Relaxed surfaces of Ga2MgGeN4 (Pmn21)

Miller indices refer to the conventional cell with roughly a = 6.5 Å, b = 5.5 Å, c = 5.2 Å. A slab's termination, or an adsorbate's site, needn't be the most stable one. Unless it was free, the lattice is the bulk crystal's, which may come from another functional.

A (210) slab (24 Ga, 12 Ge, 12 Mg and 48 N atoms), relaxed in r2SCAN+rVV10 with the first 32 atoms held:
96
Lattice="5.1686 0 0 0 12.7502 0 0 0 29.3618" pbc="T T F"
N 0.636 7.2 12.731
Ga 2.581 0.76 12.815
N 0.715 3.835 12.758
Ge 2.577 3.905 12.799
Ga 2.581 7.128 12.828
Mg 2.612 10.334 12.831
N 0.636 0.71 12.925
N 0.52 10.399 12.869
N 3.221 2.389 13.651
Mg 0.027 5.515 13.746
N 3.104 5.451 13.708
Ga 5.166 8.722 13.749
Ga 5.166 2.34 13.761
N 3.221 8.65 13.846
Ge 5.161 11.944 13.777
N 3.3 12.014 13.818
N 0.715 8.573 15.543
N 0.636 11.937 15.516
Mg 2.612 2.322 15.616
Ga 2.581 5.497 15.601
Ge 2.577 8.643 15.584
Ga 2.581 11.865 15.613
N 0.52 2.386 15.654
N 0.636 5.447 15.711
N 3.221 7.127 16.437
Ga 5.166 0.709 16.534
Ga 5.166 7.077 16.546
N 3.104 10.188 16.493
Mg 0.027 10.253 16.531
N 3.221 0.637 16.631
Ge 5.161 3.932 16.563
N 3.3 4.001 16.604
N 0.639 10.486 7.132
N 0.687 7.104 7.244
Mg 2.553 0.819 7.307
N 0.557 0.912 7.326
N 0.638 3.961 7.373
Ge 2.387 7.181 7.545
Ga 2.386 10.389 7.512
Ga 2.45 4.013 7.573
Mg 5.167 8.836 8.028
Ga 0.012 5.583 8.127
N 3.244 5.657 8.05
N 3.133 8.716 8.146
Ga 0.043 11.999 8.072
Ge 0.032 2.403 8.163
N 3.316 2.499 8.231
N 3.255 11.909 8.263
N 0.633 2.47 9.959
N 0.724 11.855 9.986
Ge 2.57 11.927 10.018
Ga 2.564 2.361 10.068
Mg 2.607 5.596 10.112
N 0.512 5.655 10.075
N 0.631 8.723 10.107
Ga 2.564 8.789 10.097
N 3.12 0.71 10.925
Mg 0.037 0.773 10.945
N 3.233 10.41 10.865
Ga 0.003 3.978 10.958
Ge 0.005 7.211 10.975
N 3.305 7.278 11.032
Ga 0.015 10.363 10.955
N 3.222 3.901 11.054
N 0.72 0.558 18.33
N 0.637 3.936 18.308
Ge 2.59 0.626 18.387
Ga 2.587 3.858 18.404
N 0.536 7.127 18.436
Mg 2.621 7.064 18.417
Ga 2.599 10.224 18.407
N 0.649 10.177 18.497
Mg 0.023 2.241 19.25
N 3.096 2.182 19.286
Ga 5.148 5.476 19.294
Ge 5.154 8.66 19.344
Ga 5.148 11.798 19.265
N 3.215 11.864 19.255
N 3.217 5.366 19.403
N 3.308 8.732 19.376
N 0.731 5.338 21.131
N 0.671 8.678 21.099
Ga 2.596 2.254 21.235
Ge 2.617 5.434 21.199
N 0.549 11.871 21.215
N 0.66 2.18 21.312
Ga 2.628 8.588 21.289
Mg 2.583 11.751 21.334
Ge 4.971 0.656 21.817
Ga 5.034 3.824 21.789
Ga 4.971 10.198 21.85
N 3.222 3.876 21.989
N 3.141 6.924 22.036
N 3.272 0.733 22.118
Mg 5.137 7.018 22.055
N 3.223 10.101 22.23
